Relaxed structures from a DFT study of interstitial H in amorphous Ga-Zn oxide (Ga:Zn = 1:1)

They can include metastable forms and reference structures, such as a clean host or a free molecule. Learned potentials proposed many of the starting structures, and made any amorphous part.

A periodic cell (Ga36HO90Zn36, charge -1), relaxed in r2SCAN:
163
Lattice="12.6413 0 0 0 12.6413 0 0 0 12.6413" pbc="T T T"
O 11.246 1.444 0.025
O 7.828 11.748 0.11
O 5.542 9.821 0.212
Ga 10.45 3.006 0.362
O 3.954 2.655 0.543
O 11.451 4.56 0.607
Zn 8.495 7.813 0.662
Ga 4.177 10.972 0.746
O 8.953 5.838 0.924
H 5.204 8.231 1.009
Zn 12.194 0.206 1.093
O 6.503 4.453 1.142
Ga 11.565 9.326 1.117
O 2.009 7.637 1.171
O 10.974 11.18 1.167
Zn 7.247 0.526 1.338
Zn 2.656 1.301 1.367
Zn 7.058 10.49 1.434
O 1.35 12.465 1.419
Ga 5.441 3.009 1.617
O 9.147 2.951 1.674
O 4.95 7.589 1.709
Ga 10.985 5.867 1.932
O 11.353 7.646 1.883
O 5.565 11.758 1.996
Ga 8.152 4.558 2.119
O 7.798 8.857 2.193
O 0.419 9.602 2.355
O 3.348 10.418 2.437
O 6.646 1.917 2.55
Zn 3.301 8.364 2.47
Ga 1.59 11.021 2.475
O 1.533 2.544 2.554
O 8.39 11.986 2.693
O 0.055 5.635 2.763
Zn 0.693 7.512 2.846
Ga 10.208 11.729 2.826
O 11.308 0.588 3.015
O 3.642 0.951 3.11
Zn 10.167 2.165 3.087
Zn 6.23 7.946 3.055
Ga 0.717 4.045 3.197
O 9.866 5.039 3.196
O 4.54 3.566 3.284
O 7.182 5.125 3.645
Ga 4.704 12.206 3.555
Zn 9.053 8.988 3.676
O 10.54 10.173 3.674
Ga 2.962 2.583 3.838
O 11.82 3.172 4.005
O 2.495 7.446 3.982
O 0.993 11.512 4.227
Ga 7.091 1.778 4.283
Zn 12.319 10.001 4.302
Zn 12.62 1.302 4.437
O 2.148 4.294 4.402
Zn 7.767 11.518 4.446
O 8.918 1.809 4.511
Ga 5.668 4.424 4.491
O 9.596 7.439 4.58
Ga 10.78 4.527 4.721
O 6.233 0.121 4.767
Ga 2.954 5.903 4.841
Zn 8.423 5.95 4.862
O 0 8.29 5.069
O 1.998 1.538 5.217
O 3.89 11.614 5.226
Ga 6.55 8.412 5.309
O 7.861 9.782 5.3
O 4.716 5.686 5.428
Ga 2.134 12.288 5.422
O 6.429 3.013 5.451
O 9.329 11.839 5.55
O 11.681 5.833 5.603
Ga 10.984 7.631 5.718
Ga 9.75 0.913 5.919
O 9.339 4.384 5.963
O 11.554 1.084 6.056
O 7.329 6.894 6.192
Zn 1.476 8.179 6.32
Zn 5.283 0.018 6.449
O 2.126 6.24 6.512
Zn 4.153 10.005 6.58
O 10.731 9.346 6.702
Ga 9.131 10.397 6.742
O 5.417 8.614 6.782
Zn 7.774 3.173 6.912
Zn 0.282 5.768 7.062
O 2.358 9.707 7.06
O 1.458 12.41 7.131
Zn 2.493 1.905 7.199
Zn 5.569 6.592 7.209
O 8.73 1.549 7.305
O 3.489 3.564 7.35
O 10.048 6.857 7.447
Ga 10.192 5.027 7.521
Ga 8.333 7.416 7.738
O 4.302 1.013 7.775
Zn 12.356 1.037 7.755
O 11.846 4.307 7.845
Ga 2.968 5.188 7.846
O 5.293 11.162 7.834
O 0.23 7.593 7.995
O 8.15 9.206 7.955
Ga 1.67 10.954 8.241
O 6.47 3.676 8.261
Ga 11.677 8.991 8.253
O 9.263 11.527 8.257
O 1.092 2.099 8.512
Zn 4.805 2.83 8.623
O 4.238 6.248 8.577
Zn 6.271 9.543 8.556
Ga 9.187 0.61 8.845
O 9.113 4.266 8.802
O 7.081 6.579 8.765
O 0.093 10.382 8.891
O 1.554 5.149 9.049
Ga 0.461 3.666 9.088
Ga 4.427 12.278 9.059
O 10.901 1.371 9.204
Ga 7.371 4.874 9.269
O 2.788 11.601 9.608
Zn 0.934 6.956 9.723
Zn 9.169 10.2 9.704
Zn 10.373 3.197 9.838
O 10.66 8.913 9.765
O 5.167 8.598 9.99
O 8.117 1.045 10.241
Ga 4.093 7.134 10.186
O 7.319 10.196 10.384
O 5.38 0.058 10.513
O 4.171 2.642 10.459
O 12.138 3.63 10.634
Zn 12.076 10.614 10.746
O 9.621 6.565 10.815
O 2.404 7.624 10.761
O 10.353 11.559 10.815
Zn 11.447 0.604 10.929
Zn 7.172 12.113 10.949
O 7.198 4.632 11.087
O 12.351 6.624 11.203
Zn 7.611 2.568 11.348
Ga 10.874 7.832 11.275
O 0.48 12.252 11.271
Ga 6.304 8.99 11.381
Ga 2.224 11.853 11.443
O 9.413 3.478 11.559
Zn 3.367 3.905 11.621
O 4.293 5.841 11.596
Ga 4.76 1.4 11.726
Ga 8.854 5.303 11.756
Ga 12.637 4.93 11.855
O 12.399 9.19 12.051
O 6.959 7.471 12.169
Zn 1.634 8.775 12.248
O 1.753 4.697 12.261
O 2.728 10.335 12.329
Zn 6.032 5.779 12.446
Zn 9.554 10.989 12.444
O 3.581 0.083 12.5
O 6.385 1.756 12.58
Zn 2.65 6.359 12.617
O 9.902 8.932 12.585

A periodic cell (Ga36HO90Zn36, charge -1), relaxed in HSE06:
163
Lattice="12.6413 0 0 0 12.6413 0 0 0 12.6413" pbc="T T T"
O 11.261 1.455 0.04
O 7.832 11.738 0.126
O 5.537 9.823 0.212
Ga 10.447 3.007 0.363
O 3.966 2.649 0.551
O 11.445 4.558 0.596
Zn 8.506 7.815 0.656
Ga 4.167 10.962 0.744
O 8.954 5.832 0.922
H 5.222 8.229 1.004
Zn 12.189 0.216 1.13
O 6.507 4.446 1.141
O 2.025 7.633 1.121
Ga 11.576 9.321 1.101
O 10.98 11.174 1.183
Zn 7.244 0.518 1.347
Zn 2.656 1.289 1.373
Zn 7.046 10.483 1.438
O 1.346 12.45 1.425
Ga 5.443 3.011 1.624
O 9.159 2.96 1.684
O 4.97 7.584 1.696
O 11.382 7.625 1.837
Ga 10.983 5.858 1.924
O 5.553 11.744 2.016
Ga 8.153 4.562 2.116
O 7.814 8.86 2.191
O 0.416 9.586 2.346
Zn 3.313 8.344 2.439
O 3.331 10.382 2.397
O 1.546 2.562 2.537
Ga 1.59 11.002 2.47
O 6.636 1.913 2.558
Zn 0.725 7.472 2.739
O 8.402 11.995 2.706
O 0.044 5.612 2.756
Ga 10.214 11.724 2.836
O 11.305 0.588 3.032
Zn 6.252 7.929 3.044
O 3.648 0.962 3.117
Zn 10.161 2.164 3.106
Ga 0.717 4.037 3.204
O 9.87 5.045 3.193
O 4.543 3.569 3.287
O 7.181 5.138 3.634
Ga 4.734 12.248 3.57
Zn 9.054 8.998 3.693
O 10.543 10.183 3.697
Ga 2.958 2.591 3.827
O 2.48 7.404 3.912
O 11.818 3.18 4.014
O 1.02 11.478 4.222
Ga 7.092 1.797 4.287
Zn 12.333 9.969 4.289
O 2.146 4.289 4.401
Zn 12.604 1.319 4.472
O 8.912 1.805 4.525
Ga 5.667 4.441 4.481
Zn 7.776 11.535 4.457
O 9.606 7.442 4.582
Ga 10.787 4.547 4.716
O 6.239 0.144 4.779
Ga 2.938 5.907 4.827
Zn 8.425 5.955 4.862
O 1.986 1.534 5.199
O 12.633 8.314 5.152
O 3.901 11.626 5.215
Ga 6.557 8.419 5.31
O 7.857 9.792 5.305
O 6.44 3.041 5.442
O 4.7 5.69 5.412
Ga 2.14 12.288 5.404
O 11.675 5.84 5.614
O 9.316 11.845 5.58
Ga 10.976 7.638 5.736
Ga 9.737 0.914 5.935
O 9.343 4.391 5.952
O 11.535 1.084 6.074
O 7.329 6.902 6.189
Zn 1.458 8.188 6.391
Zn 5.282 0.012 6.46
O 2.121 6.246 6.5
Zn 4.154 10.013 6.583
O 10.698 9.343 6.731
O 5.417 8.621 6.771
Ga 9.118 10.399 6.758
Zn 7.764 3.168 6.924
Zn 0.273 5.776 7.072
O 2.373 9.709 7.091
O 1.476 12.413 7.114
Zn 2.488 1.895 7.198
Zn 5.561 6.607 7.196
O 8.725 1.55 7.32
O 3.477 3.561 7.363
O 10.034 6.853 7.446
Ga 10.186 5.029 7.508
Ga 8.325 7.418 7.733
O 4.305 1.014 7.78
Zn 12.333 1.04 7.774
O 11.83 4.305 7.843
Ga 2.963 5.192 7.825
O 5.288 11.167 7.841
O 0.216 7.598 8.02
O 8.136 9.203 7.96
Ga 1.671 10.971 8.238
O 6.474 3.662 8.286
Ga 11.671 9.003 8.258
O 9.238 11.529 8.271
O 1.077 2.106 8.498
Zn 4.796 2.831 8.631
O 4.227 6.249 8.56
Zn 6.265 9.546 8.563
O 7.077 6.568 8.75
O 9.111 4.275 8.794
Ga 9.176 0.607 8.857
O 0.091 10.396 8.874
O 1.537 5.153 9.009
Ga 0.453 3.67 9.074
Ga 4.427 12.285 9.062
O 10.886 1.367 9.22
Ga 7.373 4.874 9.269
O 2.787 11.619 9.6
Zn 0.934 6.944 9.732
Zn 9.166 10.198 9.711
Zn 10.37 3.206 9.832
O 10.665 8.918 9.773
O 5.175 8.584 9.996
O 8.107 1.04 10.246
Ga 4.105 7.122 10.172
O 7.318 10.193 10.397
O 5.371 0.047 10.523
O 4.171 2.624 10.47
O 12.136 3.639 10.618
O 2.419 7.609 10.749
Zn 12.077 10.622 10.735
O 9.628 6.568 10.835
O 10.353 11.561 10.827
Zn 11.45 0.604 10.947
Zn 7.166 12.11 10.966
O 7.214 4.637 11.086
O 12.351 6.621 11.209
O 0.491 12.257 11.246
Zn 7.607 2.567 11.35
Ga 10.881 7.834 11.276
Ga 6.301 8.991 11.385
Ga 2.229 11.863 11.433
O 9.414 3.475 11.562
Zn 3.378 3.889 11.638
O 4.307 5.829 11.576
Ga 4.763 1.391 11.735
Ga 12.63 4.924 11.849
Ga 8.863 5.298 11.758
O 12.409 9.197 12.039
O 1.747 4.688 12.233
O 6.963 7.479 12.173
Zn 1.647 8.788 12.22
O 2.741 10.342 12.293
Zn 6.039 5.783 12.444
O 3.578 0.082 12.506
Zn 9.565 10.993 12.458
O 6.387 1.745 12.582
Zn 2.645 6.35 12.562
O 9.918 8.932 12.585

A periodic cell (Ga36O90Zn36), relaxed in r2SCAN:
162
Lattice="12.6413 0 0 0 12.6413 0 0 0 12.6413" pbc="T T T"
O 11.376 1.488 0.113
O 7.835 11.817 0.07
O 5.623 9.777 0.258
Ga 10.566 3.052 0.42
Zn 8.821 7.789 0.392
O 3.937 2.642 0.522
Zn 3.141 6.325 0.54
O 11.537 4.63 0.647
Ga 4.221 10.924 0.773
O 8.956 5.719 0.964
O 6.481 4.432 1.123
Ga 11.542 9.353 1.055
Zn 12.248 0.291 1.279
Zn 7.21 0.579 1.299
Zn 2.66 1.262 1.33
O 1.946 7.651 1.273
O 11.034 11.225 1.261
Zn 6.134 7.941 1.462
Zn 7.165 10.572 1.47
O 1.379 12.406 1.471
Ga 5.395 3.019 1.618
O 9.224 2.967 1.703
O 10.818 7.751 1.739
O 4.574 7.048 1.826
Ga 10.881 5.931 1.928
O 7.841 8.78 1.854
O 5.558 11.77 1.982
Ga 8.105 4.499 2.123
O 0.312 9.542 2.381
O 6.67 1.974 2.53
O 1.472 2.605 2.478
O 3.361 10.38 2.478
Ga 1.572 10.924 2.488
Zn 3.359 8.347 2.554
O 8.387 12.019 2.665
O 12.593 5.78 2.808
Ga 10.193 11.726 2.872
Zn 0.76 7.569 2.968
O 11.294 0.586 3.124
O 3.595 0.958 3.093
Zn 10.127 2.134 3.138
Ga 0.662 4.137 3.097
O 4.499 3.538 3.288
O 9.819 5.151 3.282
Zn 9.003 8.859 3.379
Ga 4.652 12.196 3.53
O 7.204 4.974 3.696
Ga 2.88 2.593 3.776
O 10.366 10.203 3.823
O 11.805 3.217 4
O 2.482 7.556 4.184
O 0.985 11.395 4.243
Ga 7.046 1.76 4.272
O 2.098 4.354 4.309
O 7.157 9.619 4.335
Zn 12.2 10.014 4.311
Zn 7.661 11.441 4.375
Zn 12.566 1.395 4.538
Ga 5.644 4.369 4.489
O 8.875 1.743 4.554
O 6.184 0.121 4.713
Ga 10.744 4.533 4.734
Ga 2.958 5.896 4.838
Zn 8.392 5.969 4.814
O 9.398 7.624 4.763
O 12.571 8.254 4.985
O 1.911 1.549 5.191
O 3.844 11.662 5.22
O 4.72 5.688 5.372
Ga 2.064 12.28 5.416
O 6.384 2.954 5.486
O 11.588 5.842 5.669
Ga 10.94 7.672 5.725
O 8.995 11.768 5.727
Ga 6.933 8.662 5.786
Ga 9.659 0.838 5.964
O 9.335 4.383 6.028
O 11.472 0.929 6.094
Zn 1.552 8.187 6.115
O 7.28 6.862 6.233
Zn 5.265 0.083 6.397
O 2.167 6.19 6.533
Zn 4.137 10.063 6.501
O 5.365 8.64 6.747
O 10.88 9.44 6.731
Zn 7.804 3.171 6.873
Zn 0.331 5.799 7.002
Zn 5.452 6.62 7.042
O 2.345 9.713 6.982
Ga 9.398 10.515 6.971
O 1.438 12.4 7.147
Zn 2.548 1.956 7.167
O 3.579 3.594 7.311
O 8.006 9.246 7.34
O 8.775 1.558 7.393
Ga 10.285 5.087 7.508
O 10.092 6.939 7.452
Zn 12.402 1.033 7.75
O 4.332 1.064 7.755
Ga 8.385 7.423 7.758
O 5.327 11.195 7.776
O 11.944 4.399 7.92
Ga 3.037 5.191 7.883
O 0.3 7.588 7.932
Ga 1.717 10.923 8.231
O 6.573 3.761 8.255
Ga 11.806 8.983 8.282
O 1.126 2.152 8.441
O 9.418 11.521 8.48
Zn 4.886 2.894 8.615
O 4.34 6.263 8.562
Zn 6.22 9.611 8.591
Ga 9.314 0.669 8.941
O 9.28 4.445 8.918
O 7.262 6.73 8.951
O 0.182 10.351 8.985
Ga 4.466 12.314 9.008
Ga 0.573 3.704 9.134
O 1.738 5.121 9.19
O 11.011 1.449 9.26
Ga 7.48 4.957 9.256
O 2.882 11.548 9.569
Zn 1.024 6.954 9.667
O 10.62 8.838 9.656
Zn 10.546 3.297 9.869
O 5.217 8.628 9.996
Zn 9.382 10.298 10.054
Ga 4.092 7.178 10.171
O 8.19 1.029 10.296
O 7.405 10.147 10.295
O 4.197 2.725 10.447
O 5.414 0.119 10.459
O 2.44 7.836 10.557
O 12.325 3.657 10.732
Zn 12.268 10.699 10.85
O 10.57 11.681 10.919
Zn 7.166 12.11 10.908
Zn 11.675 0.737 10.985
O 7.322 4.62 11.07
O 12.369 6.593 11.081
Ga 11.036 7.932 11.237
O 0.662 12.328 11.228
O 9.572 6.806 11.252
Zn 7.689 2.563 11.357
Ga 6.363 8.984 11.373
Ga 2.365 11.8 11.412
O 9.539 3.457 11.58
Zn 3.344 4.003 11.579
O 4.33 5.896 11.56
Ga 4.765 1.449 11.705
Ga 8.97 5.239 11.792
Ga 0.174 5.018 11.941
O 12.494 9.149 12.044
Zn 1.767 8.62 12.229
Zn 6.082 5.648 12.309
O 6.917 7.457 12.269
O 9.967 9.239 12.359
O 2.778 10.289 12.363
O 3.654 0.059 12.485
O 6.395 1.796 12.546
O 1.907 4.878 12.478
Zn 9.638 11.266 12.531
